Relaxed point defects in Al2GeTe (I-42d)

Each is one defect in a periodic cell, named by the atoms that it adds and removes. Nearby atoms may have rearranged, and its site needn't be the most stable one. Unless it was free, the lattice is the bulk crystal's, which may come from another functional.

Cd in place of one Al atom (Al23CdGe12Te12, charge -1), relaxed in r2SCAN:
48
Lattice="2.9911 -8.9732 -5.9823 2.9911 8.9732 -5.9823 8.9732 -2.9911 5.9823" pbc="T T T"
Ge 5.989 -2.957 -8.984
Te 9.056 -0.045 -8.898
Ge 5.922 3.088 -8.883
Al 4.527 -4.219 -7.479
Al 7.515 -1.747 -7.478
Al 4.47 1.791 -7.445
Te 6.073 -5.916 -6.055
Ge 3.01 -2.988 -5.988
Ge 8.998 -2.981 -5.969
Te 5.992 0.006 -5.991
Cd 4.15 -7.466 -4.49
Al 7.759 -4.489 -4.497
Al 13.718 -4.49 -4.528
Al 4.243 -1.487 -4.491
Al 10.244 -1.485 -4.487
Al 7.748 1.501 -4.497
Al 4.222 4.505 -4.488
Ge 8.979 -5.989 -2.987
Te 5.986 -3 -2.997
Te 11.985 -2.983 -2.992
Ge 2.998 -0.002 -2.993
Ge 8.976 -0.004 -2.997
Te 5.992 2.992 -3.02
Te 11.937 2.977 -3.029
Al 10.441 -10.756 -1.525
Al 7.502 -7.254 -1.481
Al 4.468 -4.717 -1.459
Al 10.487 -4.742 -1.504
Al 1.474 -1.262 -1.531
Al 7.473 -1.246 -1.501
Al 10.458 1.243 -1.493
Al 4.49 1.265 -1.501
Al 7.479 4.744 -1.501
Ge 11.904 5.907 -0.101
Te 9.014 -8.976 0.014
Ge 5.996 -5.985 -0.019
Te 2.979 -2.958 0.014
Te 8.976 -2.995 -0.004
Ge 5.972 -0.01 -0.007
Ge 11.929 0.007 0.028
Te 8.948 2.971 -0.003
Al 10.735 -7.454 1.52
Al 7.215 -4.496 1.487
Al 4.723 -1.484 1.515
Al 10.705 -1.492 1.522
Al 7.212 1.479 1.496
Ge 5.964 -3.003 2.955
Te 8.963 0.002 3.006

Cd in place of one Al atom (Al23CdGe12Te12, charge +1), relaxed in r2SCAN:
48
Lattice="2.9911 -8.9732 -5.9823 2.9911 8.9732 -5.9823 8.9732 -2.9911 5.9823" pbc="T T T"
Ge 6.005 -2.97 -8.986
Te 9.073 -0.072 -8.868
Ge 5.796 3.08 -8.821
Al 4.551 -4.249 -7.491
Al 7.515 -1.776 -7.466
Al 4.437 1.631 -7.417
Te 6.078 -5.93 -6.033
Ge 3.049 -2.995 -6.001
Ge 9.006 -3.007 -5.968
Te 6.011 -0.023 -5.969
Ge 2.99 3.031 -5.973
Cd 4.253 -7.571 -4.522
Al 7.783 -4.505 -4.485
Al 13.66 -4.525 -4.475
Al 4.262 -1.515 -4.472
Al 10.22 -1.487 -4.497
Al 7.753 1.512 -4.492
Al 4.265 4.506 -4.494
Ge 9 -6.014 -2.995
Te 6.01 -3.013 -2.996
Te 11.939 -3.018 -2.986
Ge 3.048 0.029 -2.994
Ge 8.988 0.004 -3.005
Te 6.013 3.009 -3.025
Al 10.401 -10.699 -1.59
Al 7.526 -7.25 -1.491
Al 10.472 -4.776 -1.488
Al 4.528 -4.734 -1.487
Al 1.53 -1.174 -1.507
Al 7.501 -1.25 -1.505
Al 4.545 1.275 -1.504
Al 10.484 1.262 -1.529
Al 7.487 4.737 -1.501
Ge 11.775 5.912 -0.085
Te 8.996 -8.986 -0.001
Ge 6.022 -6.008 -0.021
Te 2.98 -2.966 -0.025
Te 9 -2.997 -0.015
Ge 6.012 -0.009 -0.014
Te 8.967 2.965 -0.022
Al 10.734 -7.468 1.423
Al 7.242 -4.486 1.448
Al 4.739 -1.485 1.466
Al 10.738 -1.508 1.488
Al 7.241 1.464 1.498
Ge 5.965 -3.028 2.934
Te 9.002 -5.95 2.984
Te 9.007 -0.014 2.988

Cd in place of one Al atom (Al23CdGe12Te12, atomic moments summing to 0.5 μB), relaxed in r2SCAN:
48
Lattice="2.9911 -8.9732 -5.9823 2.9911 8.9732 -5.9823 8.9732 -2.9911 5.9823" pbc="T T T"
Ge 5.995 -2.962 -8.984
Te 9.052 -0.048 -8.884
Ge 5.841 3.097 -8.844
Al 4.533 -4.226 -7.486
Al 7.51 -1.758 -7.469
Al 4.439 1.707 -7.419
Te 6.07 -5.913 -6.045
Ge 3.025 -2.984 -5.998
Ge 8.999 -2.988 -5.968
Te 5.996 -0.006 -5.979
Cd 4.193 -7.498 -4.508
Al 7.769 -4.49 -4.49
Al 13.682 -4.506 -4.492
Al 4.245 -1.496 -4.48
Al 10.226 -1.481 -4.487
Al 7.742 1.509 -4.489
Al 4.234 4.502 -4.486
Ge 8.986 -5.995 -2.99
Te 5.996 -3 -2.996
Te 11.957 -2.996 -2.988
Ge 3.018 0.017 -2.992
Ge 8.976 0.005 -2.997
Te 5.996 3.003 -3.015
Al 10.411 -10.717 -1.561
Al 7.51 -7.244 -1.485
Al 10.473 -4.751 -1.495
Al 4.509 -4.721 -1.472
Al 1.506 -1.208 -1.507
Al 7.481 -1.24 -1.497
Al 4.511 1.271 -1.499
Al 10.465 1.253 -1.505
Al 7.48 4.744 -1.498
Ge 11.822 5.915 -0.093
Te 8.997 -8.975 0.006
Ge 6.006 -5.996 -0.013
Te 2.972 -2.968 -0.008
Te 8.98 -2.992 -0.007
Ge 5.982 -0.005 -0.005
Ge 11.935 0.022 0.023
Te 8.954 2.972 -0.01
Al 10.723 -7.45 1.46
Al 7.228 -4.49 1.473
Al 4.722 -1.484 1.493
Al 10.713 -1.498 1.51
Al 7.221 1.477 1.499
Ge 5.959 -3.014 2.942
Te 8.979 -5.967 2.984
Te 8.981 0 2.997
